Relaxed structures: Pm-3m Ca3SnO(110) on Imma Ca3GeO(121)

2 cells of Ca3SnO(110) on 1 of Ca3GeO(121), with [1-10] along [1-11]; the film is strained by −2.0% and −2.4% in the plane and +1.2% along its normal. The learned potential PET-MAD placed the film on the substrate, for up to three pairs of terminations. DFT then relaxed up to 6 Å on each side of the interface, with the rest of the substrate held and the rest of the film rigid, and the same atoms of each slab alone.

The interface (84 Ca, 14 Ge, 28 O and 14 Sn atoms), relaxed in r2SCAN+rVV10:
140
Lattice="6.6461 0 0 -0.0313 9.4113 0 0 0 60.48" pbc="T T F"
Ca 4.326 4.63 6.99
Ca 2.362 9.367 6.996
Ca 6.579 7.018 8.099
Ca 0.116 2.31 8.21
O 6.334 4.663 8.16
O 0.344 9.347 8.166
Ge 3.347 2.308 8.418
Ge 3.367 7.012 8.426
Ca 1.698 4.777 9.801
Ca 4.995 9.402 9.808
Ca 5.053 4.633 10.019
Ca 1.639 9.182 10.014
Ca 3.207 2.303 11.491
Ge 0.026 2.267 11.564
O 3.351 4.644 11.611
Ge 0.028 6.973 11.572
O 3.327 9.364 11.614
Ca 3.479 7.009 11.701
Ca 5.152 4.454 13.096
Ca 1.525 9.361 13.093
Ca 4.88 0.153 13.381
Ca 1.83 4.657 13.384
Ca 6.513 7.014 14.755
Ge 3.346 2.315 14.904
O 0.019 4.662 14.9
Ge 3.339 7.008 14.896
O 0.004 9.367 14.9
Ca 0.172 2.309 15.045
Ca 4.855 4.667 16.416
Ca 1.804 9.17 16.419
Ca 1.533 4.869 16.704
Ca 5.129 9.373 16.707
Ca 3.197 2.319 18.078
Ge 0.023 2.313 18.219
O 3.334 4.673 18.223
Ge -0.002 7.032 18.227
O 3.318 9.378 18.223
Ca 3.471 7.026 18.368
Ca 5.134 4.476 19.742
Ca 1.507 9.383 19.739
Ca 4.863 0.175 20.027
Ca 1.813 4.679 20.03
Ca 6.495 7.036 21.401
O 0.002 4.684 21.546
Ge 3.321 7.03 21.542
O -0.014 9.389 21.546
Ge 3.328 2.337 21.55
Ca 0.154 2.331 21.691
Ca 4.837 4.689 23.062
Ca 1.787 9.192 23.065
Ca 1.515 4.891 23.35
Ca 5.111 9.395 23.353
Ca 3.199 2.34 24.737
Ge 0.006 2.351 24.862
O 3.315 4.706 24.857
Ge -0.014 7.063 24.86
O 3.305 9.398 24.854
Ca 3.449 7.05 24.975
Ca 5.095 4.555 26.398
Ca 1.521 9.392 26.392
Ca 4.864 0.148 26.633
Ca 1.786 4.714 26.624
Ca 6.552 7.057 28.058
O 6.643 0.012 28.151
Ca 0.093 2.358 28.186
Ge 3.327 2.372 28.169
O 0.006 4.705 28.154
Ge 3.313 7.075 28.173
Ca 1.72 9.359 29.747
Ca 4.9 4.713 29.756
Ca 5.033 0.004 29.884
Ca 1.624 4.784 29.876
O 3.337 0.007 31.517
Sn 0.003 2.368 31.521
Ca 3.302 2.363 31.453
O 3.311 4.719 31.517
Sn -0.013 7.072 31.525
Ca 3.334 7.071 31.522
Ca 1.657 0.017 33.208
Ca 4.994 4.699 33.211
Ca 4.974 0.036 33.255
Ca 1.671 4.712 33.253
O 0.005 0.016 34.945
Sn 3.326 2.368 34.938
O -0.005 4.717 34.945
Ca -0.019 7.072 34.938
Sn 3.31 7.073 34.938
Ca 0.01 2.367 34.956
Ca 1.672 0.014 36.649
Ca 4.994 0.016 36.65
Ca 1.656 4.72 36.649
Ca 4.978 4.721 36.65
O 3.333 0.015 38.37
Sn 0.005 2.368 38.371
Ca 3.326 2.368 38.37
O 3.317 4.721 38.37
Sn -0.011 7.073 38.371
Ca 3.311 7.074 38.37
Ca 1.671 0.016 40.091
Ca 4.995 0.014 40.09
Ca 1.655 4.721 40.091
Ca 4.979 4.72 40.09
O 0.009 0.015 41.811
Ca 0.003 2.368 41.81
Sn 3.328 2.368 41.811
O -0.006 4.721 41.811
Ca -0.012 7.074 41.81
Sn 3.312 7.073 41.811
Ca 1.672 0.014 43.53
Ca 4.994 0.016 43.531
Ca 1.656 4.72 43.53
Ca 4.978 4.721 43.531
O 3.333 0.015 45.251
Sn 0.005 2.368 45.252
Ca 3.326 2.368 45.251
O 3.317 4.721 45.251
Sn -0.011 7.073 45.252
Ca 3.311 7.074 45.251
Ca 1.671 0.016 46.972
Ca 4.995 0.014 46.971
Ca 1.655 4.721 46.972
Ca 4.979 4.72 46.971
O 0.009 0.015 48.651
Ca 0.029 2.369 48.682
Sn 3.296 2.367 48.659
O -0.007 4.721 48.651
Ca 0.013 7.074 48.682
Sn 3.28 7.073 48.659
Ca 4.919 0.015 50.275
Ca 4.903 4.721 50.275
Ca 1.616 0.017 50.564
Ca 1.601 4.722 50.564
Sn 6.596 2.373 52.04
Sn 6.581 7.079 52.04
O 3.518 0.015 52.122
O 3.502 4.72 52.122
Ca 3.209 2.367 52.211
Ca 3.194 7.072 52.211
Ca 5.351 0.017 53.49
Ca 5.336 4.723 53.49

The strained slab of Pm-3m Ca3SnO(110) alone (42 Ca, 14 O and 14 Sn atoms), relaxed in r2SCAN+rVV10:
70
Lattice="6.6461 0 0 -0.0313 9.4113 0 0 0 38.4" pbc="T T F"
Ca 5.371 0.017 7.54
Ca 5.354 4.722 7.541
Ca 3.219 2.366 8.83
Ca 3.204 7.074 8.829
O 3.542 0.014 8.906
O 3.526 4.72 8.907
Sn 6.606 2.371 8.988
Sn 6.591 7.076 8.988
Ca 1.637 0.016 10.469
Ca 1.623 4.722 10.466
Ca 4.927 0.015 10.733
Ca 4.912 4.72 10.734
Ca 0.023 2.369 12.341
Sn 3.292 2.367 12.324
Ca 0.007 7.073 12.341
Sn 3.277 7.073 12.324
O 0.013 0.015 12.353
O -0.003 4.721 12.353
Ca 1.672 0.014 14.039
Ca 4.994 0.016 14.04
Ca 1.656 4.72 14.039
Ca 4.978 4.721 14.04
O 3.333 0.015 15.76
Sn 0.005 2.368 15.761
Ca 3.326 2.368 15.76
O 3.317 4.721 15.76
Sn -0.011 7.073 15.761
Ca 3.311 7.074 15.76
Ca 1.671 0.016 17.481
Ca 4.995 0.014 17.48
Ca 1.655 4.721 17.481
Ca 4.979 4.72 17.48
O 0.009 0.015 19.201
Ca 0.003 2.368 19.201
Sn 3.328 2.368 19.201
O -0.006 4.721 19.201
Ca -0.012 7.074 19.201
Sn 3.312 7.073 19.201
Ca 1.672 0.014 20.92
Ca 4.994 0.016 20.921
Ca 1.656 4.72 20.92
Ca 4.978 4.721 20.921
O 3.333 0.015 22.641
Sn 0.005 2.368 22.642
Ca 3.326 2.368 22.641
O 3.317 4.721 22.641
Sn -0.011 7.073 22.642
Ca 3.311 7.074 22.641
Ca 1.671 0.016 24.362
Ca 4.995 0.014 24.361
Ca 1.655 4.721 24.362
Ca 4.979 4.72 24.361
O 0.009 0.015 26.041
Sn 3.296 2.367 26.049
O -0.007 4.721 26.041
Sn 3.28 7.073 26.049
Ca 0.029 2.369 26.072
Ca 0.013 7.074 26.072
Ca 4.919 0.015 27.665
Ca 4.903 4.721 27.665
Ca 1.616 0.017 27.954
Ca 1.601 4.722 27.954
Sn 6.596 2.373 29.43
Sn 6.581 7.079 29.43
O 3.518 0.015 29.512
O 3.502 4.72 29.512
Ca 3.209 2.367 29.601
Ca 3.194 7.072 29.601
Ca 5.351 0.017 30.88
Ca 5.336 4.723 30.88

The interface (84 Ca, 14 Ge, 28 O and 14 Sn atoms), relaxed in r2SCAN+rVV10:
140
Lattice="6.6461 0 0 -0.0313 9.4113 0 0 0 61.44" pbc="T T F"
Ca 2.297 4.643 6.853
Ca 4.377 9.365 6.852
O 0.316 4.644 8.045
Ca 6.579 6.981 7.999
O 6.353 9.334 8.039
Ca 0.107 2.274 8.078
Ge 3.337 2.275 8.205
Ge 3.364 6.976 8.227
Ca 4.92 4.598 9.478
Ca 1.767 9.238 9.476
Ca 1.558 4.779 9.962
Ca 5.13 9.374 9.968
Ca 3.22 2.295 11.287
Ge 0.037 2.292 11.384
O 3.377 4.636 11.409
Ge 0.017 7.008 11.389
O 3.302 9.364 11.41
Ca 3.469 7.001 11.478
Ca 5.152 4.454 12.895
Ca 1.525 9.361 12.892
Ca 4.88 0.153 13.18
Ca 1.83 4.657 13.183
Ca 6.513 7.014 14.554
Ge 3.346 2.315 14.704
O 0.019 4.662 14.699
Ge 3.339 7.008 14.695
O 0.004 9.367 14.699
Ca 0.172 2.309 14.845
Ca 4.855 4.667 16.215
Ca 1.804 9.17 16.218
Ca 1.533 4.869 16.503
Ca 5.129 9.373 16.506
Ca 3.197 2.319 17.877
Ge 0.023 2.313 18.018
O 3.334 4.673 18.022
Ge -0.002 7.032 18.027
O 3.318 9.378 18.022
Ca 3.471 7.026 18.168
Ca 5.134 4.476 19.541
Ca 1.507 9.383 19.538
Ca 4.863 0.175 19.826
Ca 1.813 4.679 19.829
Ca 6.495 7.036 21.2
Ge 3.328 2.337 21.35
O 0.002 4.684 21.345
Ge 3.321 7.03 21.341
O -0.014 9.389 21.345
Ca 0.154 2.331 21.491
Ca 4.837 4.689 22.862
Ca 1.787 9.192 22.864
Ca 1.515 4.891 23.149
Ca 5.111 9.395 23.152
Ca 3.225 2.329 24.572
O 3.292 4.704 24.648
O 3.329 9.392 24.648
Ge 0.024 2.338 24.666
Ge -0.002 7.057 24.687
Ca 3.431 7.061 24.786
Ca 5.159 4.577 26.029
Ca 1.537 0 26.131
Ca 1.744 4.71 26.541
Ca 4.899 0.086 26.629
Ge 3.294 2.304 27.888
O 6.365 4.699 27.914
Ge 3.309 7.134 27.898
O 0.21 0.012 27.98
Ca 6.59 7.03 27.971
Ca 0.064 2.398 28.093
Ca 4.287 4.712 29.028
Ca 2.015 9.388 29.326
Ca 3.874 2.29 31.183
Ca 3.869 7.126 31.188
Ca 6.007 4.71 32.507
Sn 2.565 0.001 32.644
Ca 5.987 0.006 32.566
O 5.712 2.343 32.619
Sn 2.647 4.707 32.606
O 5.699 7.078 32.624
Ca 0.95 2.37 34.133
Ca 0.934 7.048 34.133
Ca 4.296 2.374 34.396
Ca 4.281 7.045 34.399
Ca 2.556 0.004 35.995
Sn 5.926 0.006 35.992
O 2.574 2.358 36.02
Ca 2.554 4.709 36.005
Sn 5.933 4.71 35.994
O 2.558 7.061 36.021
Ca 0.921 2.358 37.703
Ca 4.245 2.356 37.705
Ca 0.905 7.064 37.703
Ca 4.229 7.062 37.705
Sn 2.588 0.004 39.425
Ca 5.912 0.004 39.425
O 5.906 2.357 39.425
Sn 2.572 4.71 39.425
Ca 5.896 4.71 39.425
O 5.89 7.062 39.425
Ca 0.922 2.356 41.145
Ca 4.244 2.358 41.144
Ca 0.906 7.062 41.145
Ca 4.228 7.064 41.144
Ca 2.589 0.004 42.865
Sn 5.911 0.004 42.866
O 2.583 2.357 42.865
Ca 2.573 4.71 42.865
Sn 5.895 4.71 42.866
O 2.567 7.062 42.865
Ca 0.921 2.358 44.584
Ca 4.245 2.356 44.586
Ca 0.905 7.064 44.584
Ca 4.229 7.062 44.586
Sn 2.588 0.004 46.306
Ca 5.912 0.004 46.306
O 5.906 2.357 46.306
Sn 2.572 4.71 46.306
Ca 5.896 4.71 46.306
O 5.89 7.062 46.306
Ca 0.922 2.356 48.026
Ca 4.244 2.358 48.025
Ca 0.906 7.062 48.026
Ca 4.228 7.064 48.025
Ca 2.563 0.003 49.737
Sn 5.942 0.005 49.714
O 2.583 2.357 49.705
Ca 2.547 4.709 49.737
Sn 5.927 4.71 49.714
O 2.568 7.063 49.705
Ca 4.32 2.357 51.33
Ca 4.304 7.062 51.33
Ca 0.976 2.356 51.618
Ca 0.96 7.061 51.618
Sn 2.642 -0.001 53.095
Sn 2.626 4.705 53.095
O 5.72 2.357 53.176
O 5.705 7.063 53.176
Ca 6.029 0.005 53.266
Ca 6.013 4.711 53.266
Ca 3.887 2.355 54.545
Ca 3.871 7.06 54.545
